Relaxed structures from a DFT study of SiH2(NHtBu)2 adsorbed on α-cristobalite SiO2(101) with 2.4 OSiMe3 and 2.4 OH per nm²

They can include metastable forms and reference structures, such as a clean host or a free molecule. Learned potentials proposed many of the starting structures, and made any amorphous part.

A slab (C20H70N2O64Si37), relaxed in r2SCAN+rVV10 with the first 40 atoms held:
193
Lattice="12.8567 0 0 -2.0524 12.6918 0 0 0 36" pbc="T T F"
H 7.08 2.814 5
H 3.353 5.987 5
H -0.375 9.16 5
H 8.755 12.333 5
H 1.73 0.184 5.474
H 10.859 3.357 5.474
H 7.132 6.53 5.474
H 3.405 9.703 5.474
O 5.86 1.102 6.332
O 2.133 4.275 6.332
O 11.262 7.448 6.332
O 7.535 10.621 6.332
Si 6.589 2.542 6.355
Si 2.862 5.715 6.355
Si -0.866 8.888 6.355
Si 8.264 12.061 6.355
Si 2.254 0.294 6.843
O 9.267 0.518 6.773
Si 11.383 3.467 6.843
O 5.539 3.691 6.773
Si 7.656 6.64 6.843
O 1.812 6.864 6.773
Si 3.929 9.813 6.843
O 10.941 10.037 6.773
O 0 2.816 6.898
O 9.129 5.989 6.898
O 5.402 9.162 6.898
O 1.675 12.335 6.898
Si 5.232 0.017 7.345
O 2.383 1.84 7.29
Si 1.505 3.19 7.345
O 11.512 5.013 7.29
Si 10.634 6.363 7.345
O 7.785 8.186 7.29
Si 6.907 9.536 7.345
O 4.058 11.358 7.29
O 7.806 2.577 7.414
O 4.078 5.75 7.414
O 0.351 8.923 7.414
O 9.48 12.096 7.414
Si 9.104 1.723 7.833
Si 5.377 4.893 7.844
Si 1.647 8.067 7.842
O 10.411 2.671 7.866
O 6.682 5.846 7.865
O 2.956 9.015 7.866
Si 10.778 11.234 7.855
O -0.774 12.189 7.865
O 5.257 0.639 8.833
O 1.548 3.799 8.847
O 10.688 6.994 8.834
O 6.92 10.152 8.849
O 8.878 1.128 9.308
O 5.188 4.3 9.331
O 1.425 7.48 9.327
O 10.589 10.638 9.346
O 9.646 5.041 10.204
Si 4.852 0.177 10.324
O 0.537 1.859 10.284
Si 1.155 3.349 10.348
Si 10.274 6.529 10.324
O 5.877 8.214 10.254
Si 6.513 9.698 10.347
O 2.149 11.39 10.258
O 11.119 0.588 10.602
Si 9.618 1.152 10.737
O 7.395 3.785 10.723
O 3.63 6.923 10.664
Si 5.879 4.328 10.791
Si 2.133 7.509 10.776
O -0.1 10.099 10.778
Si -1.614 10.656 10.829
O 3.746 1.185 10.927
O 9.157 7.529 10.922
O 0.043 4.354 10.953
O 5.411 10.692 10.996
O 6.159 0.244 11.261
Si 12.564 0.875 11.271
O 9.69 2.655 11.34
O 2.441 3.415 11.323
Si 8.897 4.06 11.253
O 11.552 6.563 11.306
Si 5.096 7.224 11.271
O 7.796 9.732 11.32
Si 1.397 10.408 11.31
O 5.911 5.833 11.396
O 2.209 9.01 11.381
O -1.561 12.165 11.419
O 8.773 0.204 11.716
O 5.031 3.366 11.76
O 1.288 6.572 11.773
O 10.367 9.716 11.806
Si 5.337 12.071 11.847
Si 3.668 2.504 11.858
Si -0.063 5.69 11.863
Si 9.014 8.831 11.88
O 8.945 4.689 12.748
O 12.434 1.504 12.76
H 12.064 2.389 12.842
O 5.033 7.849 12.768
O 1.428 11.026 12.81
H 8.435 5.488 12.916
H 4.589 8.695 12.882
H 1.052 11.899 12.959
H 7.53 2.196 13.303
O 3.444 2.04 13.382
O -0.267 5.264 13.398
O 8.731 8.342 13.378
O 5.119 11.802 13.415
H 3.179 5.159 13.766
H 11.016 7.95 13.824
H -0.105 8.278 13.801
H 5.915 1.905 13.943
H 6.601 6.167 13.933
H 6.357 9.891 14.135
H 9.852 0.885 14.246
C 6.976 1.862 14.184
H 4.801 4.586 14.173
C -0.92 7.851 14.395
H 0.753 3.371 14.463
C 3.765 4.623 14.518
Si 7.531 0.154 14.675
Si 3.155 2.884 14.794
Si -0.501 6.094 14.826
C 7.204 6.368 14.821
Si 7.934 8.085 14.813
H 7.947 5.578 14.944
H 7.792 11.929 14.858
C 9.37 0.213 14.961
H 1.021 1.7 14.95
H 7.182 2.587 14.978
C 1.335 2.731 15.127
H 10.114 5.089 15.136
C 6.596 9.353 15.051
H -1.022 8.466 15.291
H 3.745 5.212 15.436
H 1.829 6.732 15.361
H 5.676 8.879 15.403
H -0.258 10.69 15.384
H 10.182 11.895 15.607
C 11.048 5.096 15.701
H 6.524 6.296 15.675
H 11.396 4.06 15.758
H 6.903 10.087 15.799
H 1.293 11.403 15.835
H -0.164 12.405 15.811
C 1.042 6.164 15.863
H 3.504 12.041 15.897
H 9.592 0.584 15.966
C 0.222 11.41 16.048
H 1.44 5.188 16.132
C 4.083 2.109 16.207
H 5.156 2.295 16.161
H 1.099 2.984 16.162
H 9.865 7.427 16.245
C 9.137 8.236 16.221
H 9.682 9.181 16.195
C 4.555 12.193 16.152
H 3.924 1.032 16.253
H 4.96 11.235 16.482
H 12.178 1.534 16.613
H 10.848 5.437 16.718
H 0.802 6.691 16.792
H 6.652 0.199 16.992
H 3.709 2.531 17.145
Si 10.136 11.941 17.087
H 8.576 8.212 17.16
H 0.16 8.929 17.165
N 12.217 0.935 17.427
C -0.026 11.055 17.513
H 8.904 11.281 17.608
H 10.123 2.636 17.704
H 1.675 9.711 17.651
N -1.475 10.962 17.745
C 0.594 9.692 17.812
H -0.381 3.576 17.937
H 2.212 0.402 18.222
H 1.686 12.188 18.254
C 0.607 12.117 18.42
H 9.711 1.1 18.483
C 11.805 1.638 18.648
C 10.317 2.004 18.575
H -1.694 10.472 18.601
H 0.844 2.668 18.84
C -0.219 2.913 18.791
H 0.413 9.406 18.852
H 9.995 2.547 19.468
H 0.439 11.867 19.471
H -0.494 3.461 19.695
H 9.408 12.511 19.79
H 0.248 0.466 19.929
C 12.05 0.737 19.857
H 11.758 1.252 20.773

A slab (C20H70N2O64Si37), relaxed in r2SCAN+rVV10 with the first 40 atoms held:
193
Lattice="12.8567 0 0 -2.0524 12.6918 0 0 0 36" pbc="T T F"
H 7.08 2.814 5
H 3.353 5.987 5
H -0.375 9.16 5
H 8.755 12.333 5
H 1.73 0.184 5.474
H 10.859 3.357 5.474
H 7.132 6.53 5.474
H 3.405 9.703 5.474
O 5.86 1.102 6.332
O 2.133 4.275 6.332
O 11.262 7.448 6.332
O 7.535 10.621 6.332
Si 6.589 2.542 6.355
Si 2.862 5.715 6.355
Si -0.866 8.888 6.355
Si 8.264 12.061 6.355
Si 2.254 0.294 6.843
O 9.267 0.518 6.773
Si 11.383 3.467 6.843
O 5.539 3.691 6.773
Si 7.656 6.64 6.843
O 1.812 6.864 6.773
Si 3.929 9.813 6.843
O 10.941 10.037 6.773
O 0 2.816 6.898
O 9.129 5.989 6.898
O 5.402 9.162 6.898
O 1.675 12.335 6.898
Si 5.232 0.017 7.345
O 2.383 1.84 7.29
Si 1.505 3.19 7.345
O 11.512 5.013 7.29
Si 10.634 6.363 7.345
O 7.785 8.186 7.29
Si 6.907 9.536 7.345
O 4.058 11.358 7.29
O 7.806 2.577 7.414
O 4.078 5.75 7.414
O 0.351 8.923 7.414
O 9.48 12.096 7.414
Si 9.104 1.721 7.835
Si 5.377 4.892 7.846
Si 1.649 8.069 7.838
O 10.41 2.671 7.866
O 6.681 5.845 7.866
O 2.958 9.015 7.865
Si 10.778 11.235 7.854
O -0.774 12.19 7.865
O 5.286 0.635 8.835
O 10.666 7.005 8.827
O 6.933 10.148 8.848
O 1.514 3.801 8.852
O 8.884 1.115 9.308
O 5.184 4.292 9.332
O 1.432 7.485 9.322
O 10.591 10.638 9.343
O 9.63 5.06 10.222
O 2.147 11.384 10.221
Si 4.854 0.167 10.317
O 0.494 1.879 10.3
Si 10.261 6.547 10.32
O 5.909 8.208 10.272
Si 6.525 9.7 10.346
Si 1.131 3.362 10.362
O 11.104 0.564 10.646
O 3.651 6.938 10.645
Si 9.606 1.149 10.747
O 7.389 3.766 10.72
Si 5.872 4.307 10.794
Si 2.153 7.52 10.762
O -0.095 10.096 10.772
Si -1.606 10.664 10.823
O 3.734 1.179 10.887
O 9.153 7.548 10.931
O 0.037 4.36 11.02
O 5.412 10.701 10.961
O 6.127 0.218 11.304
Si 12.556 0.873 11.291
O 9.697 2.659 11.324
O 2.437 3.412 11.311
Si 8.888 4.055 11.255
O 11.564 6.599 11.265
Si 5.114 7.213 11.272
O 7.799 9.756 11.331
Si 1.404 10.415 11.291
O 5.907 5.811 11.4
O 2.218 9.018 11.375
O -1.541 12.175 11.403
O 8.739 0.228 11.736
Si 3.652 2.483 11.838
O 5.021 3.342 11.763
O 1.31 6.576 11.75
O 10.369 9.737 11.805
Si -0.066 5.739 11.866
Si 9.018 8.853 11.886
Si 5.329 12.051 11.856
O 12.453 1.476 12.793
O 8.927 4.651 12.761
O 5.038 7.814 12.777
O 1.442 11.061 12.779
H 12.057 2.345 12.905
H 8.463 5.473 12.944
H 4.669 8.695 12.899
H 1.087 11.947 12.904
O 3.401 1.978 13.345
O -0.297 5.463 13.434
O 8.742 8.373 13.386
H -0.029 8.573 13.358
O 5.145 11.694 13.41
H 7.706 2.146 13.671
H 6.004 1.754 13.935
H 3.888 4.94 13.892
H 11.171 8.255 13.866
C -0.647 8.218 14.187
H 9.893 0.235 14.31
H 6.945 6.024 14.341
C 7.001 1.694 14.375
H 0.945 3.68 14.359
H 2.322 6.943 14.396
H 6.394 9.87 14.369
H 5.262 4.075 14.582
C 4.204 4.308 14.727
Si -0.103 6.522 14.714
Si 3.204 2.734 14.819
Si 5.433 12.629 14.768
Si 8.097 8.133 14.895
H 8.537 5.651 15.049
H -0.521 8.934 15.003
H 0.862 2.062 15.058
C 1.392 3.016 15.1
C 7.683 6.328 15.093
H 5.66 8.454 15.114
C 6.532 9.109 15.136
C 1.681 6.634 15.225
C 7.252 12.615 15.178
H 7.015 2.307 15.282
H 7.615 11.639 15.5
H 4.105 4.915 15.629
H 2.055 5.688 15.61
H 10.684 5.765 15.849
H 3.349 11.815 15.79
H 9.507 0.637 15.982
H 1.782 7.381 16.018
H 9.62 9.736 15.999
H 3.331 0.631 16.097
H 4.89 1.461 16.144
H 1.225 3.449 16.09
C 11.745 5.81 16.103
H 7.201 6.18 16.064
H 10.259 8.099 16.147
H 6.555 9.61 16.106
C 4.39 11.881 16.112
C 3.813 1.61 16.163
C 9.346 8.69 16.159
H 12.079 4.792 16.32
H 4.727 10.871 16.347
H 4.595 6.721 16.796
H 8.147 3.882 17.017
H -1.005 6.4 17.017
H 4.423 12.475 17.029
H 3.556 2.035 17.138
H 9.908 3.856 17.091
H 8.907 8.611 17.158
H 5.223 4.388 17.255
C 9.001 3.557 17.617
H 8.979 2.467 17.688
H 2.83 5.102 17.751
C 4.873 6.945 17.829
H 5.922 7.252 17.84
H 6.345 2.27 18.035
N 5.45 4.599 18.217
H 4.265 7.79 18.162
H 8.026 6.014 18.354
H 9.798 6.09 18.358
C 4.663 5.728 18.732
C 3.175 5.358 18.757
C 8.925 5.708 18.893
C 8.969 4.179 19.012
Si 6.245 3.332 19.067
H 2.562 6.187 19.121
H 11.12 4.13 19.292
H 3.011 4.493 19.402
N 7.787 3.677 19.727
C 10.218 3.76 19.784
H 10.276 2.673 19.854
H 8.903 6.168 19.885
C 5.129 6.069 20.147
H 5.475 2.848 20.245
H 6.189 6.328 20.153
H 4.563 6.92 20.528
H 7.831 3.855 20.72
H 10.197 4.168 20.798
H 4.971 5.232 20.83

A slab (C20H70N2O64Si37), relaxed in r2SCAN+rVV10 with the first 40 atoms held:
193
Lattice="12.8567 0 0 -2.0524 12.6918 0 0 0 36" pbc="T T F"
H 7.08 2.814 5
H 3.353 5.987 5
H -0.375 9.16 5
H 8.755 12.333 5
H 1.73 0.184 5.474
H 10.859 3.357 5.474
H 7.132 6.53 5.474
H 3.405 9.703 5.474
O 5.86 1.102 6.332
O 2.133 4.275 6.332
O 11.262 7.448 6.332
O 7.535 10.621 6.332
Si 6.589 2.542 6.355
Si 2.862 5.715 6.355
Si -0.866 8.888 6.355
Si 8.264 12.061 6.355
Si 2.254 0.294 6.843
O 9.267 0.518 6.773
Si 11.383 3.467 6.843
O 5.539 3.691 6.773
Si 7.656 6.64 6.843
O 1.812 6.864 6.773
Si 3.929 9.813 6.843
O 10.941 10.037 6.773
O 0 2.816 6.898
O 9.129 5.989 6.898
O 5.402 9.162 6.898
O 1.675 12.335 6.898
Si 5.232 0.017 7.345
O 2.383 1.84 7.29
Si 1.505 3.19 7.345
O 11.512 5.013 7.29
Si 10.634 6.363 7.345
O 7.785 8.186 7.29
Si 6.907 9.536 7.345
O 4.058 11.358 7.29
O 7.806 2.577 7.414
O 4.078 5.75 7.414
O 0.351 8.923 7.414
O 9.48 12.096 7.414
Si 9.106 1.725 7.831
Si 5.375 4.893 7.841
Si 1.646 8.065 7.845
O 10.412 2.672 7.864
O 6.681 5.845 7.865
O 2.955 9.014 7.867
Si 10.778 11.234 7.856
O -0.772 12.187 7.865
O 5.247 0.636 8.841
O 1.588 3.803 8.838
O 10.697 7.004 8.834
O 6.88 10.15 8.851
O 8.901 1.127 9.307
O 5.171 4.289 9.32
O 1.423 7.469 9.327
O 10.586 10.639 9.347
O 9.66 5.02 10.131
O 0.648 1.79 10.234
Si 4.909 0.148 10.342
Si 1.223 3.296 10.325
Si 10.298 6.496 10.315
O 5.892 8.204 10.296
O 2.235 11.345 10.267
Si 6.529 9.688 10.364
O 11.18 0.638 10.579
O 7.411 3.77 10.64
Si 9.666 1.161 10.723
O 3.631 6.907 10.659
O -0.07 10.11 10.721
Si 5.898 4.307 10.76
Si 2.122 7.461 10.782
Si -1.594 10.64 10.82
O 0.075 4.258 10.924
O 3.803 1.109 11.028
O 9.197 7.477 10.972
O 5.463 10.666 11.094
O 6.241 0.23 11.24
Si 8.901 4.059 11.191
O 7.873 9.729 11.247
Si 12.632 0.875 11.251
O 9.698 2.663 11.334
O 2.508 3.372 11.297
O 11.578 6.465 11.295
Si 5.095 7.193 11.279
Si 1.421 10.38 11.286
O 5.93 5.809 11.37
O 2.175 8.955 11.413
O -1.558 12.136 11.44
O 8.86 0.176 11.695
O 5.092 3.328 11.745
Si -0.046 5.58 11.848
O 1.291 6.487 11.76
O 10.425 9.668 11.802
Si 3.725 2.482 11.888
Si 9.047 8.82 11.875
Si 5.408 12.082 11.885
O 12.546 1.553 12.721
O 8.915 4.744 12.662
H 12.248 2.467 12.788
H 8.389 5.54 12.79
O 5.021 7.763 12.793
O 1.413 11.023 12.78
H 1.197 11.957 12.871
H 4.384 8.45 13.012
H 7.755 2.273 13.116
O 3.503 2.113 13.436
O -0.25 5.068 13.36
O 8.686 8.405 13.378
O 5.208 11.938 13.474
H 2.603 5.187 13.578
H -0.413 7.946 13.689
H 4.347 4.974 13.784
H 10.72 7.591 13.818
H 10.19 0.802 14.023
H 6.231 2.102 13.978
H 6.612 6.132 13.952
H 6.217 9.841 14.001
C 7.315 2.028 14.083
C 3.375 4.842 14.268
C -1.187 7.529 14.342
H -0.705 11.796 14.476
Si 7.821 0.324 14.634
H 0.73 9.947 14.597
H 10.01 4.529 14.746
H 7.985 11.873 14.692
C 9.68 0.21 14.785
H 7.646 2.794 14.789
H 0.709 3.063 14.754
Si 3.185 3.061 14.781
Si -0.722 5.795 14.789
C 7.227 6.38 14.819
Si 7.851 8.136 14.788
H 2.759 8.436 14.784
H 8.034 5.651 14.915
C 6.459 9.355 14.944
H -1.66 10.427 15.047
H 3.365 5.501 15.138
H 1.349 1.487 15.184
H -1.224 8.175 15.218
C 1.479 2.559 15.338
H 5.55 8.858 15.291
C -1.088 11.299 15.372
C 10.787 4.72 15.488
N 0.866 9.877 15.598
H 6.586 6.26 15.698
H 1.452 6.572 15.677
H 6.706 10.137 15.665
H 1.323 12.54 15.749
H 10 0.583 15.762
H 11.209 3.756 15.787
H 5.406 3.154 15.882
H -1.769 11.992 15.872
C 0.661 5.908 16.027
Si 2.449 9.331 15.953
H 3.539 10.331 15.997
C 4.427 2.742 16.132
H 9.464 9.354 16.234
H 3.89 12.57 16.182
H 1.101 4.952 16.304
H 9.745 7.61 16.341
C 8.976 8.377 16.253
C 0.051 10.884 16.305
C 4.975 12.636 16.269
H 4.551 1.688 16.377
H 1.306 2.77 16.396
H 10.328 5.164 16.374
H 4.548 7.065 16.727
H 5.328 11.704 16.71
C 0.895 12.111 16.659
H 0.228 6.351 16.931
H 7.26 0.756 16.965
H 4.079 3.25 17.038
H 2.351 0.188 17.157
H 8.36 8.338 17.157
H -1.124 9.39 17.345
H 1.717 11.835 17.325
N 2.419 8.584 17.502
H 5.065 9.421 17.517
H 3.43 6.053 17.647
H 1.607 7.991 17.627
C -0.528 10.274 17.583
C 4.171 6.853 17.73
H -1.17 10.995 18.095
H 5.002 6.489 18.341
C 3.532 8.11 18.336
H 0.273 9.979 18.262
C 4.586 9.207 18.473
H 4.131 10.129 18.839
H 5.361 8.894 19.176
H 2.192 7.011 19.64
C 2.966 7.78 19.717
H 2.521 8.67 20.166
H 3.747 7.405 20.38

A slab (C20H70N2O64Si37), relaxed in r2SCAN+rVV10 with the first 40 atoms held:
193
Lattice="12.8567 0 0 -2.0524 12.6918 0 0 0 36" pbc="T T F"
H 7.08 2.814 5
H 3.353 5.987 5
H -0.375 9.16 5
H 8.755 12.333 5
H 1.73 0.184 5.474
H 10.859 3.357 5.474
H 7.132 6.53 5.474
H 3.405 9.703 5.474
O 5.86 1.102 6.332
O 2.133 4.275 6.332
O 11.262 7.448 6.332
O 7.535 10.621 6.332
Si 6.589 2.542 6.355
Si 2.862 5.715 6.355
Si -0.866 8.888 6.355
Si 8.264 12.061 6.355
Si 2.254 0.294 6.843
O 9.267 0.518 6.773
Si 11.383 3.467 6.843
O 5.539 3.691 6.773
Si 7.656 6.64 6.843
O 1.812 6.864 6.773
Si 3.929 9.813 6.843
O 10.941 10.037 6.773
O 0 2.816 6.898
O 9.129 5.989 6.898
O 5.402 9.162 6.898
O 1.675 12.335 6.898
Si 5.232 0.017 7.345
O 2.383 1.84 7.29
Si 1.505 3.19 7.345
O 11.512 5.013 7.29
Si 10.634 6.363 7.345
O 7.785 8.186 7.29
Si 6.907 9.536 7.345
O 4.058 11.358 7.29
O 7.806 2.577 7.414
O 4.078 5.75 7.414
O 0.351 8.923 7.414
O 9.48 12.096 7.414
Si 9.109 1.718 7.847
Si 5.378 4.897 7.833
Si 1.648 8.065 7.836
Si 10.775 11.235 7.848
O 10.408 2.677 7.864
O 6.683 5.846 7.864
O 2.954 9.018 7.866
O -0.772 12.184 7.866
O 1.529 3.815 8.839
O 10.69 6.98 8.844
O 6.94 10.18 8.833
O 5.215 0.633 8.851
O 8.963 1.098 9.329
O 5.186 4.294 9.312
O 1.443 7.445 9.307
O 10.553 10.622 9.325
O 5.957 8.164 10.146
O 9.785 4.974 10.248
O 0.595 1.837 10.251
Si 10.357 6.484 10.345
Si 6.56 9.654 10.31
O 2.131 11.385 10.264
Si 4.861 0.156 10.357
Si 1.201 3.333 10.351
O 7.473 3.805 10.579
O 3.7 6.91 10.592
O -0.099 10.004 10.645
Si 5.956 4.316 10.725
Si 2.198 7.478 10.73
O 11.184 0.583 10.759
Si 9.658 1.099 10.79
Si -1.594 10.61 10.777
O 0.121 4.321 11.036
O 9.221 7.439 10.994
O 5.439 10.592 11.004
O 3.81 1.134 11.107
O 6.212 0.171 11.236
O 2.554 3.416 11.229
Si 8.933 4.022 11.245
Si 5.171 7.204 11.188
Si 1.37 10.338 11.24
Si 12.69 0.865 11.307
O 11.659 6.554 11.293
O 2.255 8.987 11.311
O 7.848 9.673 11.271
O 9.644 2.59 11.415
O 5.976 5.813 11.353
O -1.471 12.112 11.37
O 8.801 0.097 11.723
O 5.168 3.319 11.707
O 1.394 6.54 11.753
O 10.398 9.685 11.782
Si 5.359 11.975 11.847
Si 3.752 2.556 11.88
Si 0.028 5.683 11.895
Si 9.054 8.791 11.876
O -0.091 1.612 12.721
O 8.862 4.667 12.732
O 5.129 7.886 12.66
H 4.797 8.789 12.718
H 8.481 5.546 12.806
O 1.282 10.878 12.763
H 0.764 11.668 12.945
H 3.059 5.526 13.292
H -0.201 8.449 13.275
H 4.77 5.108 13.436
O 8.729 8.373 13.39
O 5.06 11.629 13.395
O 3.532 2.373 13.466
O -0.151 5.417 13.475
H -0.13 1.157 13.609
H 6.499 2.121 13.607
H 8.736 12.524 13.552
H 8.177 1.623 13.787
H 11.016 8.13 13.831
C 3.826 5.167 13.98
C -0.797 8.125 14.132
H 4.235 0.305 14.179
H 10.82 2.346 14.205
H 6.836 5.997 14.24
C 7.203 1.625 14.28
H 11.028 10.921 14.264
H 6.467 9.999 14.506
C 8.432 12.349 14.586
H 7.353 12.459 14.63
Si 3.472 3.495 14.699
Si -0.18 6.49 14.748
H 2.134 7.37 14.736
Si 4.584 12.584 14.683
H 0.991 3.336 14.78
H 3.961 5.916 14.76
H 8.675 11.314 14.837
H 2.462 11.379 14.836
H 0.004 12.472 14.771
Si 8.021 8.081 14.858
H 5.595 8.528 14.932
H -0.659 8.888 14.902
C 2.755 12.428 14.908
H 8.382 5.585 15.009
C 7.548 6.288 15.018
C 6.498 9.106 15.129
N 12.621 0.598 15.245
H 7.293 2.24 15.176
Si -1.272 11.879 15.239
C 10.69 2.068 15.253
C 11.167 0.643 15.527
H 9.638 2.176 15.515
C 1.809 3.268 15.5
C 1.489 6.89 15.475
H 0.213 1.413 15.649
H 5.736 3.558 15.712
H 10.628 5.439 15.681
H 4.531 0.093 15.903
H 1.828 2.269 15.945
H 11.258 2.774 15.864
H 2.026 6.051 15.91
C 4.753 3.208 16.024
H 7.028 6.171 15.974
C 11.618 5.7 16.061
H 10.21 8.051 16.066
C 9.245 8.539 16.19
H 6.473 9.429 16.172
H 9.397 9.621 16.203
H 1.635 3.976 16.312
H 1.311 7.621 16.27
H 6.341 11.766 16.338
C 5.274 11.962 16.303
H 4.839 2.171 16.351
H -0.764 4.78 16.408
H 4.753 11.046 16.593
H -1.447 10.035 16.668
N -1.076 10.974 16.678
H 4.455 3.804 16.893
H 11.495 6.353 16.928
C 10.889 0.294 16.992
H 7.095 0.027 17.061
H 2.668 0.35 17.129
H 1.571 10.67 17.109
H 9.83 0.409 17.227
H 8.842 8.255 17.167
H 9.138 11.961 17.217
H 11.451 0.964 17.65
H 0.704 9.371 17.938
C -0.35 11.265 17.92
C 2.042 0.06 17.976
H 1.134 0.667 17.966
C 0.94 10.438 17.968
H 2.593 0.287 18.89
H 1.504 10.633 18.884
H -1.527 9.844 19.059
C -1.24 10.898 19.11
H 10.706 11.499 19.106
H -0.717 11.06 20.055

The free adsorbate (C8H22N2Si), relaxed in r2SCAN+rVV10:
33
C8H22N2Si
Si -1.149 -0.813 -0.914
H -2.336 -1.482 -0.314
H -1.196 -0.889 -2.396
C -2.958 2.04 0.516
C -1.475 1.651 0.559
C -1.209 0.803 1.801
C -0.614 2.914 0.61
N -1.119 0.886 -0.644
H -3.242 2.621 1.397
H -3.168 2.643 -0.37
H -3.582 1.146 0.474
H -0.16 0.51 1.855
H -1.458 1.371 2.698
H -1.822 -0.101 1.8
H -0.865 3.525 1.48
H -0.774 3.522 -0.285
H 0.444 2.653 0.659
H -1.207 1.448 -1.48
C 2.225 -2.992 -0.351
C 1.59 -1.61 -0.503
C 1.835 -1.089 -1.918
C 2.213 -0.642 0.51
N 0.144 -1.738 -0.279
H 2.042 -3.389 0.652
H 1.801 -3.688 -1.076
H 3.305 -2.944 -0.499
H 1.397 -1.759 -2.659
H 1.402 -0.094 -2.051
H 2.907 -1.013 -2.107
H 2.03 -0.986 1.531
H 1.773 0.351 0.398
H 3.294 -0.562 0.367
H -0.067 -2.294 0.538
